Relaxed structures from a DFT study of the etch step (*O)2SiF2 + HF(g) → (*O)SiF3 + *OH (HF breaking the Si-O back bond; once the site has reacted with 1 HF) on α-cristobalite SiO2(101) with 4.9 single silanols per nm²

They can include metastable forms and reference structures, such as a clean host or a free molecule. Learned potentials proposed many of the starting structures, and made any amorphous part.

A slab (F3H17O63Si32), relaxed in r2SCAN+rVV10 with the first 40 atoms held:
115
Lattice="12.8567 0 0 -2.0524 12.6918 0 0 0 22.5" pbc="T T F"
H 7.08 2.814 6
H 3.353 5.987 6
H -0.375 9.16 6
H 8.755 12.333 6
H 1.73 0.184 6.474
H 10.859 3.357 6.474
H 7.132 6.53 6.474
H 3.405 9.703 6.474
O 5.86 1.102 7.332
O 2.133 4.275 7.332
O 11.262 7.448 7.332
O 7.535 10.621 7.332
Si 6.589 2.542 7.355
Si 2.862 5.715 7.355
Si -0.866 8.888 7.355
Si 8.264 12.061 7.355
Si 2.254 0.295 7.843
O 9.267 0.518 7.774
Si 11.383 3.467 7.843
O 5.539 3.691 7.774
Si 7.656 6.64 7.843
O 1.812 6.864 7.774
Si 3.929 9.813 7.843
O 10.941 10.037 7.774
O 0 2.816 7.898
O 9.129 5.989 7.898
O 5.402 9.162 7.898
O 1.675 12.335 7.898
Si 5.232 0.017 8.345
O 2.383 1.84 8.29
Si 1.505 3.19 8.345
O 11.512 5.013 8.29
Si 10.634 6.363 8.345
O 7.785 8.186 8.29
Si 6.907 9.536 8.345
O 4.058 11.358 8.29
O 7.806 2.577 8.414
O 4.078 5.75 8.414
O 0.351 8.923 8.414
O 9.481 12.096 8.414
Si 9.102 1.719 8.848
Si 5.381 4.894 8.848
Si 10.779 11.237 8.848
O 10.408 2.667 8.867
O 6.678 5.853 8.859
Si 1.65 8.065 8.852
O 2.949 9.025 8.862
O -0.772 12.19 8.865
O 5.248 0.625 9.847
O 1.526 3.821 9.829
O 10.66 7.036 9.81
O 6.962 10.164 9.822
O 8.863 1.124 10.341
O 5.225 4.295 10.334
O 10.576 10.658 10.341
O 1.463 7.496 10.351
H 5.369 11.974 10.857
O 9.144 5.456 11.226
Si 4.587 0.539 11.319
O 0.026 2.249 11.3
Si 0.861 3.636 11.286
Si 9.972 6.845 11.252
O 5.445 8.596 11.331
Si 6.243 9.997 11.261
O 5.187 11.218 11.427
O 1.801 11.795 11.464
O 3.524 1.731 11.564
O -0.136 4.875 11.572
O 8.985 8.077 11.575
Si 9.415 1.436 11.841
Si 5.703 4.565 11.86
Si 1.952 7.706 11.882
Si 11.054 10.901 11.866
O 10.85 0.74 12.04
O 9.598 3.019 12.085
O 7.168 3.931 12.133
O 3.413 7.079 12.117
O -0.322 10.29 12.087
O 5.834 6.142 12.16
O 2.071 9.284 12.236
O -1.667 12.471 12.209
Si 8.713 4.352 12.335
O 5.755 0.751 12.405
Si 12.383 1.138 12.364
O 2.005 3.655 12.427
O 11.135 6.833 12.38
Si 4.955 7.477 12.401
O 7.404 10.049 12.387
Si 1.214 10.628 12.405
Si -0.395 5.978 12.731
Si 8.718 9.177 12.74
Si 3.366 2.834 12.768
O 4.623 3.844 12.805
O 0.877 6.972 12.842
O 10.006 10.159 12.846
O 8.375 0.792 12.889
Si 6.906 0.649 13.503
O 8.975 4.954 13.82
O -0.277 1.755 13.853
O 5.098 8.023 13.914
O 1.281 11.128 13.981
H 9.888 4.924 14.139
O -0.762 5.251 14.142
O 8.37 8.443 14.147
O 3.323 2.157 14.223
H 5.984 8.216 14.243
H 8.786 7.598 14.342
F 4.7 11.979 14.283
H -0.238 4.491 14.414
H 2.142 11.108 14.414
H 0.124 1.161 14.497
H 2.636 1.529 14.483
F 6.703 1.784 14.567
H 0.265 12.08 14.644
F 1.725 0.055 15.023

A slab (F3H17O63Si32), relaxed in r2SCAN+rVV10 with the first 40 atoms held:
115
Lattice="12.8567 0 0 -2.0524 12.6918 0 0 0 22.5" pbc="T T F"
H 7.08 2.814 6
H 3.353 5.987 6
H -0.375 9.16 6
H 8.755 12.333 6
H 1.73 0.184 6.474
H 10.859 3.357 6.474
H 7.132 6.53 6.474
H 3.405 9.703 6.474
O 5.86 1.102 7.332
O 2.133 4.275 7.332
O 11.262 7.448 7.332
O 7.535 10.621 7.332
Si 6.589 2.542 7.355
Si 2.862 5.715 7.355
Si -0.866 8.888 7.355
Si 8.264 12.061 7.355
Si 2.254 0.295 7.843
O 9.267 0.518 7.774
Si 11.383 3.467 7.843
O 5.539 3.691 7.774
Si 7.656 6.64 7.843
O 1.812 6.864 7.774
Si 3.929 9.813 7.843
O 10.941 10.037 7.774
O 0 2.816 7.898
O 9.129 5.989 7.898
O 5.402 9.162 7.898
O 1.675 12.335 7.898
Si 5.232 0.017 8.345
O 2.383 1.84 8.29
Si 1.505 3.19 8.345
O 11.512 5.013 8.29
Si 10.634 6.363 8.345
O 7.785 8.186 8.29
Si 6.907 9.536 8.345
O 4.058 11.358 8.29
O 7.806 2.577 8.414
O 4.078 5.75 8.414
O 0.351 8.923 8.414
O 9.481 12.096 8.414
Si 9.106 1.72 8.847
Si 5.373 4.891 8.846
O 10.406 2.673 8.863
O 6.677 5.845 8.864
Si 1.649 8.061 8.855
O 2.952 9.021 8.863
Si 10.78 11.239 8.853
O -0.77 12.19 8.862
O 1.53 3.847 9.813
O 10.652 7.025 9.815
O 6.925 10.147 9.839
O 5.305 0.627 9.85
O 8.923 1.129 10.349
O 5.138 4.281 10.319
O 1.455 7.469 10.343
O 10.568 10.697 10.356
O 0.035 2.204 11.204
Si 0.833 3.613 11.242
O 9.082 5.504 11.242
Si 4.611 0.451 11.296
Si 9.973 6.854 11.268
O 5.512 8.455 11.348
Si 6.301 9.855 11.293
O 1.894 11.678 11.348
H 5.395 11.912 11.409
O 3.497 1.598 11.524
O -0.185 4.816 11.562
O 9.028 8.116 11.596
O 5.151 10.998 11.605
Si 9.431 1.505 11.847
Si 5.645 4.448 11.845
Si 1.926 7.658 11.883
Si 11.08 10.94 11.876
O 7.135 3.831 11.977
O -0.298 10.337 12.049
O 9.605 3.087 12.06
O 3.404 7.049 12.101
O 10.845 0.815 12.171
O -1.663 12.51 12.238
Si 8.632 4.364 12.299
O 5.774 5.995 12.256
O 2.01 9.22 12.264
Si 12.405 1.184 12.371
O 1.992 3.611 12.373
O 11.137 6.79 12.386
Si 4.954 7.366 12.43
O 7.443 9.993 12.413
Si 1.242 10.626 12.405
O 5.722 0.646 12.472
Si 3.29 2.706 12.7
Si -0.413 5.907 12.743
O 8.312 0.888 12.845
O 4.599 3.651 12.785
O 0.876 6.88 12.833
Si 8.8 9.184 12.802
O 10.052 10.2 12.87
H 4.436 10.665 12.935
Si 6.874 0.975 13.542
O -0.212 1.891 13.818
O 8.703 4.897 13.82
F 4.054 10.307 13.751
O 5.261 7.866 13.936
O 1.372 11.274 13.895
O 2.938 1.955 14.1
O -0.746 5.163 14.143
H 3.24 1.049 14.234
H 0.69 1.841 14.167
H -0.475 4.245 14.249
H 9.557 5.16 14.182
O 8.651 8.483 14.244
H 4.868 8.715 14.184
F 6.644 2.351 14.25
H 2.209 11.068 14.329
H 7.813 8.054 14.446
F 4.766 12.611 14.699

A slab (F3H17O63Si32), relaxed in r2SCAN+rVV10 with the first 40 atoms held:
115
Lattice="12.8567 0 0 -2.0524 12.6918 0 0 0 22.5" pbc="T T F"
H 7.08 2.814 6
H 3.353 5.987 6
H -0.375 9.16 6
H 8.755 12.333 6
H 1.73 0.184 6.474
H 10.859 3.357 6.474
H 7.132 6.53 6.474
H 3.405 9.703 6.474
O 5.86 1.102 7.332
O 2.133 4.275 7.332
O 11.262 7.448 7.332
O 7.535 10.621 7.332
Si 6.589 2.542 7.355
Si 2.862 5.715 7.355
Si -0.866 8.888 7.355
Si 8.264 12.061 7.355
Si 2.254 0.295 7.843
O 9.267 0.518 7.774
Si 11.383 3.467 7.843
O 5.539 3.691 7.774
Si 7.656 6.64 7.843
O 1.812 6.864 7.774
Si 3.929 9.813 7.843
O 10.941 10.037 7.774
O 0 2.816 7.898
O 9.129 5.989 7.898
O 5.402 9.162 7.898
O 1.675 12.335 7.898
Si 5.232 0.017 8.345
O 2.383 1.84 8.29
Si 1.505 3.19 8.345
O 11.512 5.013 8.29
Si 10.634 6.363 8.345
O 7.785 8.186 8.29
Si 6.907 9.536 8.345
O 4.058 11.358 8.29
O 7.806 2.577 8.414
O 4.078 5.75 8.414
O 0.351 8.923 8.414
O 9.481 12.096 8.414
Si 9.108 1.72 8.848
Si 10.779 11.238 8.847
O 10.407 2.674 8.865
Si 5.378 4.894 8.852
O 6.678 5.849 8.861
Si 1.649 8.066 8.855
O 2.951 9.023 8.861
O -0.772 12.191 8.862
O 1.511 3.841 9.817
O 10.62 7.027 9.816
O 6.97 10.15 9.825
O 5.287 0.614 9.852
O 8.933 1.107 10.345
O 5.187 4.31 10.342
O 10.566 10.668 10.337
O 1.448 7.515 10.358
H 5.359 11.934 10.716
O -0.03 2.248 11.231
Si 0.805 3.641 11.249
Si 4.583 0.481 11.302
O 9.069 5.523 11.292
Si 9.934 6.891 11.273
O 5.404 8.613 11.342
Si 6.242 9.997 11.258
O 5.208 11.248 11.377
O 1.77 11.753 11.371
O 3.537 1.698 11.519
O -0.186 4.873 11.557
O 8.98 8.151 11.587
Si 9.394 1.486 11.86
Si 5.651 4.547 11.878
Si 1.91 7.718 11.899
Si 11.05 10.926 11.858
O 9.562 3.071 12.031
O 7.115 3.918 12.131
O 3.38 7.1 12.127
O -0.343 10.285 12.075
O 10.821 0.808 12.25
O 5.762 6.119 12.221
O -1.679 12.509 12.169
O 2.014 9.28 12.308
Si 12.404 1.183 12.38
O 1.959 3.631 12.382
Si 8.651 4.377 12.358
O 11.12 6.855 12.373
Si 4.926 7.484 12.405
O 7.37 10.048 12.407
Si 1.189 10.663 12.414
O 5.687 0.638 12.465
Si 3.303 2.791 12.703
Si -0.436 5.97 12.728
O 4.574 3.782 12.814
O 0.852 6.944 12.845
Si 8.722 9.228 12.788
O 9.988 10.236 12.847
O 8.316 0.854 12.871
Si 6.901 0.439 13.488
O -0.169 1.831 13.841
H 8.307 12.368 13.79
O 8.841 4.87 13.88
O 5.235 7.992 13.918
O 1.364 11.356 13.877
O 2.956 2.058 14.114
O -0.8 5.229 14.128
F 4.882 11.677 14.086
H 0.74 1.77 14.168
H 9.727 5.09 14.191
O 8.592 8.512 14.223
H 4.975 8.881 14.171
H -0.404 4.372 14.316
H 3.561 1.394 14.454
H 7.749 8.11 14.45
F 8.193 11.962 14.619
F 6.592 1.384 14.709
H 1.101 10.857 14.654

A slab (F2H16O63Si32), relaxed in r2SCAN+rVV10 with the first 40 atoms held:
113
Lattice="12.8567 0 0 -2.0524 12.6918 0 0 0 22.5" pbc="T T F"
H 7.08 2.814 6
H 3.353 5.987 6
H -0.375 9.16 6
H 8.755 12.333 6
H 1.73 0.184 6.474
H 10.859 3.357 6.474
H 7.132 6.53 6.474
H 3.405 9.703 6.474
O 5.86 1.102 7.332
O 2.133 4.275 7.332
O 11.262 7.448 7.332
O 7.535 10.621 7.332
Si 6.589 2.542 7.355
Si 2.862 5.715 7.355
Si -0.866 8.888 7.355
Si 8.264 12.061 7.355
Si 2.254 0.295 7.843
O 9.267 0.518 7.774
Si 11.383 3.467 7.843
O 5.539 3.691 7.774
Si 7.656 6.64 7.843
O 1.812 6.864 7.774
Si 3.929 9.813 7.843
O 10.941 10.037 7.774
O 0 2.816 7.898
O 9.129 5.989 7.898
O 5.402 9.162 7.898
O 1.675 12.335 7.898
Si 5.232 0.017 8.345
O 2.383 1.84 8.29
Si 1.505 3.19 8.345
O 11.512 5.013 8.29
Si 10.634 6.363 8.345
O 7.785 8.186 8.29
Si 6.907 9.536 8.345
O 4.058 11.358 8.29
O 7.806 2.577 8.414
O 4.078 5.75 8.414
O 0.351 8.923 8.414
O 9.481 12.096 8.414
Si 9.106 1.719 8.85
O 10.407 2.672 8.866
Si 5.379 4.893 8.851
O 6.678 5.85 8.86
Si 1.649 8.065 8.854
O 2.951 9.023 8.861
Si 10.779 11.237 8.852
O -0.773 12.191 8.862
O 5.27 0.62 9.85
O 1.519 3.852 9.813
O 10.647 7.035 9.811
O 6.955 10.15 9.827
O 8.905 1.122 10.349
O 5.208 4.298 10.34
O 10.569 10.674 10.347
O 1.451 7.499 10.353
H 5.373 11.976 10.759
O 0.016 2.244 11.234
Si 0.817 3.651 11.246
O 9.06 5.52 11.233
Si 9.935 6.88 11.246
Si 4.56 0.508 11.299
Si 6.224 10.016 11.264
O 5.41 8.625 11.366
O 5.195 11.267 11.388
O 1.723 11.794 11.381
O 3.53 1.74 11.515
O -0.191 4.876 11.545
O 8.979 8.14 11.555
Si 9.399 1.491 11.859
Si 5.66 4.572 11.874
Si 1.908 7.723 11.892
Si 11.046 10.929 11.875
O 9.564 3.084 12.039
O 3.37 7.1 12.146
O -0.346 10.298 12.103
O 10.833 0.835 12.175
O 7.124 3.954 12.171
O 5.769 6.149 12.173
O -1.687 12.506 12.198
Si 8.668 4.397 12.336
O 2.013 9.291 12.263
O 5.678 0.672 12.449
Si 12.396 1.186 12.373
O 1.965 3.674 12.386
O 11.09 6.838 12.382
Si 4.911 7.497 12.425
O 7.377 10.081 12.396
Si 1.194 10.67 12.42
Si 3.308 2.83 12.704
Si -0.442 5.971 12.715
Si 8.702 9.22 12.738
O 4.582 3.817 12.816
O 0.83 6.962 12.834
O 8.314 0.89 12.883
O 9.98 10.208 12.854
Si 6.881 0.528 13.488
O -0.195 1.841 13.84
O 8.952 4.973 13.828
O 5.065 8.022 13.944
O 1.404 11.305 13.903
O 2.963 2.102 14.117
H 9.874 4.961 14.121
O -0.806 5.219 14.114
O 8.355 8.464 14.134
H 0.713 1.778 14.168
F 4.852 11.805 14.166
H -0.371 4.381 14.306
H 8.797 7.634 14.336
H 5.948 8.254 14.254
H 3.607 1.504 14.507
H 1.657 10.711 14.612
F 6.563 1.541 14.656

A slab (F3H17O63Si32), relaxed in r2SCAN+rVV10 with the first 40 atoms held:
115
Lattice="12.8567 0 0 -2.0524 12.6918 0 0 0 22.5" pbc="T T F"
H 7.08 2.814 6
H 3.353 5.987 6
H -0.375 9.16 6
H 8.755 12.333 6
H 1.73 0.184 6.474
H 10.859 3.357 6.474
H 7.132 6.53 6.474
H 3.405 9.703 6.474
O 5.86 1.102 7.332
O 2.133 4.275 7.332
O 11.262 7.448 7.332
O 7.535 10.621 7.332
Si 6.589 2.542 7.355
Si 2.862 5.715 7.355
Si -0.866 8.888 7.355
Si 8.264 12.061 7.355
Si 2.254 0.294 7.843
O 9.266 0.518 7.774
Si 11.383 3.467 7.843
O 5.539 3.691 7.774
Si 7.656 6.64 7.843
O 1.812 6.864 7.774
Si 3.929 9.813 7.843
O 10.942 10.037 7.774
O 0 2.816 7.898
O 9.129 5.989 7.898
O 5.402 9.162 7.898
O 1.675 12.335 7.898
Si 5.232 0.017 8.345
O 2.383 1.84 8.29
Si 1.505 3.19 8.345
O 11.512 5.013 8.29
Si 10.634 6.363 8.345
O 7.785 8.186 8.29
Si 6.907 9.536 8.345
O 4.058 11.358 8.29
O 7.806 2.577 8.414
O 4.078 5.75 8.414
O 0.351 8.923 8.414
O 9.48 12.096 8.414
Si 10.776 11.237 8.849
Si 9.104 1.718 8.85
O 10.408 2.67 8.869
Si 5.378 4.892 8.854
O 6.678 5.849 8.86
Si 1.65 8.064 8.854
O 2.952 9.021 8.862
O -0.776 12.19 8.862
O 1.549 3.885 9.8
O 10.65 7.044 9.808
O 6.944 10.159 9.827
O 5.267 0.596 9.855
O 5.21 4.298 10.345
O 10.537 10.668 10.338
O 8.911 1.125 10.358
O 1.459 7.496 10.354
H 5.394 12 10.91
O 0.184 2.207 11.217
O 9.108 5.491 11.222
Si 9.958 6.866 11.249
Si 4.518 0.446 11.287
Si 0.901 3.656 11.253
O 5.432 8.583 11.343
Si 6.219 9.987 11.261
O 1.623 11.748 11.278
O 5.169 11.219 11.433
O 3.541 1.722 11.496
O -0.157 4.833 11.58
O 8.987 8.11 11.583
Si 9.516 1.476 11.826
Si 5.69 4.539 11.876
Si 1.925 7.717 11.891
Si 11.049 10.881 11.857
O 10.972 0.833 12.036
O -0.374 10.17 12.044
O 9.618 3.062 12.058
O 7.167 3.939 12.136
O 3.386 7.094 12.146
O 5.783 6.115 12.199
O -1.589 12.447 12.194
Si 12.524 1.15 12.332
Si 8.705 4.374 12.327
O 2.026 9.287 12.263
O 2.053 3.711 12.386
O 11.121 6.82 12.374
Si 4.931 7.471 12.422
O 7.374 10.066 12.392
Si 1.144 10.637 12.352
O 5.554 0.516 12.527
H 4.096 12.451 12.623
Si 3.355 2.796 12.701
Si -0.414 5.955 12.724
Si 8.7 9.206 12.748
O 4.645 3.759 12.832
O 0.856 6.948 12.837
O 8.541 0.785 12.92
O 9.971 10.203 12.854
O -0.131 1.794 13.812
O 8.973 4.957 13.819
O 1.297 11.332 13.817
O 5.099 8.03 13.928
O 2.985 2.024 14.088
H 9.893 4.952 14.12
O -0.791 5.231 14.135
O 8.339 8.466 14.15
H 0.774 1.759 14.157
H 5.992 8.22 14.24
H 3.488 1.225 14.284
Si 8.53 0.089 14.354
H -0.33 4.418 14.363
H 8.778 7.637 14.361
F 5.326 11.716 14.409
H 1.398 10.754 14.576
F 7.835 12.072 14.681
F 8.257 1.145 15.476
